Relaxed surfaces of K4SnSe4 (P-43n)

Miller indices refer to the conventional cell with roughly a = 13.5 Å. A slab's termination, or an adsorbate's site, needn't be the most stable one. Unless it was free, the lattice is the bulk crystal's, which may come from another functional.

A (100) slab (32 K, 32 Se and 8 Sn atoms), relaxed in r2SCAN+rVV10 with the first 31 atoms held:
72
Lattice="13.4443 0 0 0 13.4443 0 0 0 27.6652" pbc="T T F"
Se 8.316 4.732 11.197
Se 5.128 8.713 11.197
Se 11.991 1.453 11.255
Se 1.453 11.991 11.255
Se 5.327 1.991 11.396
Se 8.118 11.454 11.396
K 8.731 1.201 11.609
K 4.713 12.244 11.609
K 2.022 2.022 11.824
Se 1.594 5.327 11.793
K 4.915 5.521 11.811
K 8.529 7.923 11.811
Se 11.851 8.118 11.793
K 11.422 11.422 11.824
Sn 0 6.722 13.163
K 12.244 1.807 14.515
K 8.744 4.7 14.502
Se 12.049 5.128 14.533
Se 1.395 8.316 14.533
K 4.7 8.744 14.502
K 1.201 11.637 14.515
K 5.521 2.009 14.717
K 7.923 11.435 14.717
Se 8.713 1.395 14.93
Se 4.732 12.049 14.93
Se 1.991 1.594 15.129
Se 5.269 5.269 15.071
Se 8.176 8.176 15.071
Se 11.454 11.851 15.129
K 2.009 4.915 15.323
K 11.435 8.529 15.323
K 11.651 2.217 7.84
Se 12.537 5.901 7.825
Se 0.907 7.543 7.825
K 1.793 11.228 7.84
K 8.657 5.576 7.909
K 4.788 7.868 7.909
K 4.752 1.2 8.048
K 8.692 12.244 8.048
Se 8.241 2.026 8.228
Se 5.204 11.418 8.228
Se 1.476 1.378 8.293
Se 5.235 4.716 8.336
Se 8.209 8.728 8.336
Se 11.968 12.066 8.293
K 1.928 4.615 8.576
K 11.516 8.829 8.576
Sn 0 0 9.798
Sn 6.756 3.347 9.794
Sn 6.688 10.097 9.794
K 11.71 4.785 10.93
K 1.735 8.659 10.93
Sn 3.359 0.007 16.529
Sn 6.722 6.722 16.539
Sn 10.086 13.437 16.529
K 11.465 4.931 17.674
K 1.979 8.513 17.674
Se 11.465 1.563 17.937
Se 1.98 11.881 17.937
Se 8.166 5.276 18.012
Se 5.278 8.169 18.012
Se 4.728 1.421 18.108
Se 8.716 12.023 18.108
K 7.95 1.99 18.267
K 5.495 11.454 18.267
K 1.224 1.868 18.504
K 4.606 4.776 18.515
K 8.838 8.668 18.515
K 12.221 11.576 18.504
Se 1.297 5.23 18.659
Se 12.148 8.215 18.659
Sn 0 6.722 20.288

A (110) slab (64 K, 64 Se and 16 Sn atoms), relaxed in r2SCAN+rVV10 with the first 90 atoms held:
144
Lattice="13.4443 0 0 0 19.0132 0 0 0 34.5732" pbc="T T F"
K 4.713 11.634 12.105
K 11.435 16.886 12.105
Se 1.395 2.535 12.253
Se 8.118 6.972 12.253
Sn 6.722 0 12.533
Se 8.176 2.056 12.533
K 4.7 2.859 12.533
K 11.422 6.647 12.533
Se 1.453 7.451 12.533
Sn 0 9.507 12.533
Se 1.453 11.562 12.533
K 11.422 12.366 12.533
K 4.7 16.154 12.533
Se 8.176 16.958 12.533
Se 8.118 12.041 12.814
Se 1.395 16.479 12.814
K 11.435 2.127 12.962
K 4.713 7.38 12.962
Se 5.269 0 14.589
K 7.923 4.61 14.588
K 1.201 4.896 14.588
Se 11.991 9.507 14.589
K 2.009 0.429 14.66
K 8.731 9.078 14.66
Sn 6.722 11.883 14.91
Se 5.128 13.839 14.892
Se 11.851 14.681 14.892
Sn 0 16.637 14.91
K 1.807 13.688 15.017
K 8.529 14.831 15.017
Se 5.327 9.787 15.068
Se 12.049 18.733 15.068
Se 11.454 4.613 15.173
Se 4.732 4.894 15.173
K 8.744 0 15.393
K 2.022 9.507 15.393
K 11.637 11.99 16.715
K 4.915 16.53 16.715
Se 8.316 11.866 16.866
Se 1.594 16.654 16.866
K 5.521 2.055 17.144
Se 1.991 2.64 17.146
Se 8.713 6.867 17.146
K 12.244 7.452 17.144
Sn 3.361 4.753 17.287
Sn 10.083 4.753 17.287
K 12.244 2.055 17.429
Se 8.713 2.64 17.427
Se 1.991 6.867 17.427
K 5.521 7.452 17.429
Se 1.594 11.866 17.707
Se 8.316 16.654 17.707
K 4.915 11.99 17.858
K 11.637 16.53 17.858
K 2.022 0 19.18
K 8.744 9.507 19.18
Se 4.732 4.613 19.4
Se 11.454 4.894 19.4
Se 12.049 9.787 19.505
Se 5.327 18.733 19.505
K 8.529 13.688 19.556
K 1.807 14.831 19.556
Sn 0 11.883 19.663
Se 11.851 13.839 19.681
Se 5.128 14.681 19.681
Sn 6.722 16.637 19.663
K 8.731 0.429 19.913
K 2.009 9.078 19.913
Se 11.991 0 19.984
K 1.201 4.61 19.985
K 7.923 4.896 19.985
Se 5.269 9.507 19.984
K 4.713 2.127 21.611
K 11.435 7.38 21.611
Se 1.395 12.041 21.759
Se 8.118 16.479 21.759
Sn 0 0 22.04
Se 1.453 2.056 22.04
K 11.422 2.859 22.04
K 4.7 6.647 22.04
Se 8.176 7.451 22.04
Sn 6.722 9.507 22.04
Se 8.176 11.562 22.04
K 4.7 12.366 22.04
K 11.422 16.154 22.04
Se 1.453 16.958 22.04
Se 8.118 2.535 22.321
Se 1.395 6.972 22.321
K 11.435 11.634 22.469
K 4.713 16.886 22.469
K 5.411 14.248 7.089
Se 8.552 13.736 7.379
Se 1.467 2.659 8.141
Se 8.306 7.053 8.195
K 11.002 11.857 8.173
Sn 9.988 15.632 8.234
K 4.583 2.473 8.467
K 11.415 6.8 8.46
Se 3.258 15.708 8.796
K 8.914 0.022 9.843
K 2.259 9.572 9.914
Se 11.295 14.372 10.028
Se 12.107 0.245 10.089
Sn 13.4 2.385 10.098
Sn 6.674 7.081 10.078
Se 5.384 9.236 10.122
Se 4.345 13.967 10.053
K 8.584 4.272 10.231
Se 5.153 5.077 10.234
K 1.878 5.188 10.251
Se 12.104 9.524 10.333
K 2.023 18.528 10.262
Se 11.829 4.374 10.361
Se 5.426 19.005 10.385
K 1.108 14.208 10.541
K 8.648 9.742 10.559
K 7.595 14.339 10.631
K 0.873 14.339 23.942
K 1.926 9.742 24.014
K 7.83 14.208 24.032
Se 5.107 4.374 24.212
Se 5.381 9.524 24.241
Se 12.148 19.005 24.188
K 1.861 4.272 24.342
Se 11.876 5.077 24.339
K 8.6 5.188 24.322
K 8.745 18.528 24.311
Se 5.385 0.245 24.484
Sn 6.677 2.385 24.475
Sn 13.396 7.081 24.495
Se 12.106 9.236 24.452
Se 11.067 13.967 24.52
Se 4.573 14.372 24.545
K 2.192 0.022 24.73
K 8.981 9.572 24.659
Se 9.98 15.708 25.777
K 11.305 2.473 26.106
K 4.693 6.8 26.113
Sn 3.266 15.632 26.339
Se 8.189 2.659 26.432
Se 1.584 7.053 26.378
K 4.28 11.857 26.401
Se 1.83 13.736 27.194
K 12.133 14.248 27.484

A (210) slab (64 K, 64 Se and 16 Sn atoms), relaxed in r2SCAN+rVV10 with the first 71 atoms held:
144
Lattice="13.4443 0 0 0 30.0624 0 0 0 29.8929" pbc="T T F"
Se 11.851 22.2 12.012
K 4.7 29.769 12.048
K 5.521 14.54 12.133
Se 11.991 6.663 12.2
K 8.529 22.304 12.178
K 11.435 28.938 12.223
K 8.731 7.092 12.268
Sn 0 24.05 12.647
K 11.637 19.071 12.89
Se 8.316 18.905 12.994
Se 8.118 3.697 13.083
Se 4.732 11.224 13.105
Se 5.269 26.406 13.094
K 11.422 3.3 13.246
Se 11.454 11.49 13.194
K 2.009 26.79 13.297
Se 1.453 4.062 13.5
Se 12.049 25.988 13.46
K 1.201 11.036 13.659
K 7.923 11.307 13.749
Se 1.594 18.639 13.792
K 4.713 3.859 13.885
K 8.744 26.152 13.857
K 4.915 18.71 13.975
Sn 0 6.012 14.15
K 4.915 23.378 14.326
K 4.713 8.166 14.416
K 8.744 15.935 14.444
Se 1.594 23.448 14.508
K 7.923 0.718 14.551
K 1.201 0.989 14.642
Se 1.453 7.963 14.8
Se 12.049 16.099 14.841
K 2.009 15.297 15.003
Se 11.454 0.535 15.107
K 11.422 8.725 15.055
Se 4.732 0.801 15.196
Se 8.118 8.328 15.218
Se 5.269 15.681 15.207
Se 8.316 23.182 15.307
K 11.637 23.016 15.41
Sn 0 18.037 15.653
K 8.731 4.933 16.033
Se 11.991 5.362 16.1
K 11.435 13.149 16.077
K 8.529 19.784 16.123
K 5.521 27.548 16.168
K 4.7 12.318 16.252
Se 11.851 19.887 16.289
K 12.244 27.457 16.439
Se 1.991 28.102 16.355
Se 8.176 13.081 16.507
K 1.807 20.868 16.484
Se 5.327 5.477 16.644
Se 1.395 12.538 16.621
Se 5.128 20.686 16.555
Se 8.713 28.013 16.621
K 2.022 5.108 16.863
Sn 3.361 0 17.157
Sn 10.083 0 17.157
Sn 6.722 7.516 17.157
Sn 6.722 15.031 17.157
Sn 6.722 22.547 17.157
K 2.022 24.954 17.45
Se 8.713 2.05 17.692
Se 1.395 17.524 17.692
Se 5.327 24.585 17.67
K 1.807 9.194 17.829
Se 5.128 9.377 17.758
Se 8.176 16.981 17.807
K 12.244 2.605 17.874
Se 1.368 0.932 7.753
K 4.489 0.687 8.126
K 1.213 12.65 8.63
K 8.874 27.852 8.62
K 7.852 12.684 8.689
Se 12.063 28.034 8.957
Se 4.674 12.6 9.078
Se 11.466 12.726 9.149
K 1.937 27.387 9.144
Se 5.325 27.75 9.118
Se 8.192 5.054 9.188
Se 8.254 20.234 9.252
Sn 13.312 0.073 9.536
K 11.295 4.807 9.47
K 8.639 17.04 10.013
K 5.559 9.34 10.126
K 11.471 25.018 10.086
K 4.898 24.142 10.203
K 8.51 1.768 10.284
Se 11.751 1.861 10.436
Se 1.933 9.975 10.43
K 12.174 9.521 10.529
Se 8.169 25.141 10.457
Se 5.098 2.583 10.637
K 1.815 2.694 10.577
Se 8.729 10.045 10.568
Se 1.449 24.542 10.631
Se 5.451 17.382 10.654
K 2.43 17.051 11.006
Sn 6.713 19.554 11.045
Sn 6.682 4.51 11.079
Sn 3.394 11.934 11.111
Sn 10.086 12.082 11.147
Sn 6.697 27.063 11.132
K 2.19 6.956 11.619
Se 1.37 29.616 11.598
Se 8.723 14.146 11.671
Se 5.358 6.543 11.783
Se 1.994 13.954 11.821
Se 8.161 29.015 11.797
Se 5.099 21.329 11.866
K 1.877 21.358 11.893
K 12.291 14.465 12.042
Se 1.984 1.98 17.947
Se 11.837 10.127 17.864
K 8.563 10.238 18.034
K 4.774 17.767 17.967
K 5.511 2.62 18.089
Se 12.167 24.754 18.134
K 11.475 16.945 18.154
K 8.966 24.967 18.165
Sn 13.375 11.962 18.692
K 11.331 7.187 18.841
Se 8.266 6.997 19.042
Se 5.348 14.365 19.179
K 1.952 14.67 19.214
Se 7.989 21.877 19.197
Se 4.751 29.38 19.16
Se 12.055 14.01 19.317
K 11.366 21.589 19.326
Se 11.368 29.58 19.281
Se 1.473 22.133 19.465
K 1.163 29.151 19.578
K 7.898 29.638 19.622
K 8.867 14.26 19.696
K 4.613 21.959 19.789
K 4.599 11.337 20.195
K 4.471 26.341 20.219
Sn 0.096 24.074 20.253
Se 1.471 11.197 20.485
Se 1.438 26.182 20.746
K 11.644 26.721 20.927
Se 11.765 23.63 21.92

A (211) slab (64 K, 64 Se and 16 Sn atoms), relaxed in r2SCAN+rVV10 with the first 60 atoms held:
144
Lattice="19.0132 0 0 0 23.2863 0 0 0 27.5145" pbc="T T F"
Se 7.451 0.839 11.63
Se 11.562 0.839 11.63
Se 7.451 12.482 11.63
Se 11.562 12.482 11.63
Se 2.535 0.577 11.745
Se 16.479 12.22 11.745
Sn 16.637 9.703 11.815
Sn 2.377 21.346 11.815
K 16.53 6.252 12.042
K 2.484 17.895 12.042
K 7.452 7.185 12.125
K 11.561 18.829 12.125
K 2.055 6.952 12.29
K 16.958 18.595 12.29
K 4.896 10.659 12.61
K 14.117 22.302 12.61
Se 4.894 4.887 12.783
Se 14.12 16.53 12.783
Se 13.839 4.887 13.269
Se 9.787 5.145 13.329
K 0.429 11.066 13.312
Se 5.174 16.53 13.269
Se 9.226 16.788 13.329
K 18.584 22.71 13.312
K 13.688 10.659 13.353
K 5.325 22.302 13.353
Se 0 4.72 13.558
Se 0 16.363 13.558
K 9.507 10.476 13.745
K 9.507 22.119 13.745
K 7.38 3.071 14.044
K 11.634 14.714 14.044
Se 16.654 9.026 14.246
Se 2.359 20.669 14.246
K 2.859 2.714 14.281
K 16.154 2.714 14.281
K 2.859 14.357 14.281
K 16.154 14.357 14.281
K 11.634 2.371 14.539
K 7.38 14.014 14.539
Sn 11.883 5.822 14.56
Sn 7.13 17.465 14.56
Se 11.866 8.339 14.732
Se 2.64 9.026 14.732
Se 7.148 19.982 14.732
Se 16.374 20.669 14.732
Se 6.867 8.797 14.894
Se 12.146 20.44 14.894
K 4.61 6.252 15.726
K 14.403 17.895 15.726
Se 14.12 0.577 15.83
Se 4.894 12.22 15.83
Se 0 1.364 15.932
Sn 0 3.881 15.932
K 0 7.383 15.932
Sn 4.753 9.703 15.932
Se 0 13.007 15.932
Sn 0 15.524 15.932
K 0 19.026 15.932
Sn 14.26 21.346 15.932
K 0.109 4.446 7.517
K 18.904 16.089 7.517
Se 14.59 0.837 7.977
Se 18.74 1.264 8.008
Se 4.424 12.48 7.977
Se 0.273 12.907 8.008
Se 9.454 0.643 8.082
Se 9.559 12.286 8.082
K 6.718 10.247 8.683
K 17.14 10.776 8.663
K 12.295 21.89 8.683
K 1.873 22.419 8.663
K 12.183 10.409 8.881
K 6.83 22.052 8.881
Sn 16.542 1.91 9.067
K 2.281 10.14 9.147
Sn 2.471 13.553 9.067
K 16.732 21.783 9.147
Se 6.778 5.124 9.198
Se 12.235 16.767 9.198
Se 16.466 4.419 9.337
Se 2.547 16.062 9.337
Se 2.545 4.827 9.575
Se 16.468 16.47 9.575
K 9.165 3.334 10.126
K 9.848 14.977 10.126
K 4.913 2.491 10.328
K 14.1 14.134 10.328
K 13.648 2.896 10.374
Sn 4.712 5.847 10.351
Sn 9.481 11.584 10.449
K 5.365 14.54 10.374
Sn 14.302 17.49 10.351
Sn 9.532 23.227 10.449
Se 4.598 8.357 10.522
Se 14.653 8.846 10.525
Se 14.415 20 10.522
Se 4.361 20.49 10.525
Se 9.583 9.067 10.615
Se 9.43 20.71 10.615
Se 18.714 8.764 10.807
Se 0.299 20.407 10.807
K 0.295 2.831 10.949
K 18.718 14.474 10.949
K 12.031 7.232 11.443
K 6.982 18.875 11.443
Se 16.467 1.045 11.531
Se 2.546 12.688 11.531
K 14.881 6.836 15.705
K 4.132 18.48 15.705
Se 5.177 0.926 15.935
Se 13.836 12.569 15.935
K 8.902 6.632 16.111
K 10.111 18.275 16.111
Se 9.248 0.928 16.431
Se 9.765 12.572 16.431
K 16.55 11.229 16.544
K 2.463 22.872 16.544
Se 11.919 5.053 17.002
Se 7.094 16.696 17.002
Se 2.048 4.77 17.071
Se 16.96 4.839 17.082
Se 16.965 16.413 17.071
Se 2.053 16.482 17.082
Se 6.967 4.362 17.274
Se 12.046 16.005 17.274
Sn 7.042 1.837 17.358
K 2.176 11.191 17.447
Sn 11.971 13.48 17.358
K 16.837 22.835 17.447
K 12.004 10.109 17.453
K 7.009 21.753 17.453
K 14.415 3.162 17.701
K 7.386 10.777 17.679
K 4.598 14.805 17.701
K 11.627 22.42 17.679
Se 4.652 9.094 18.35
Se 14.361 20.738 18.35
K 9.695 3.375 18.705
K 9.318 15.018 18.705
K 4.245 3.277 18.822
K 14.768 14.92 18.822
Se 6.815 1.044 19.699
Se 12.199 12.687 19.699
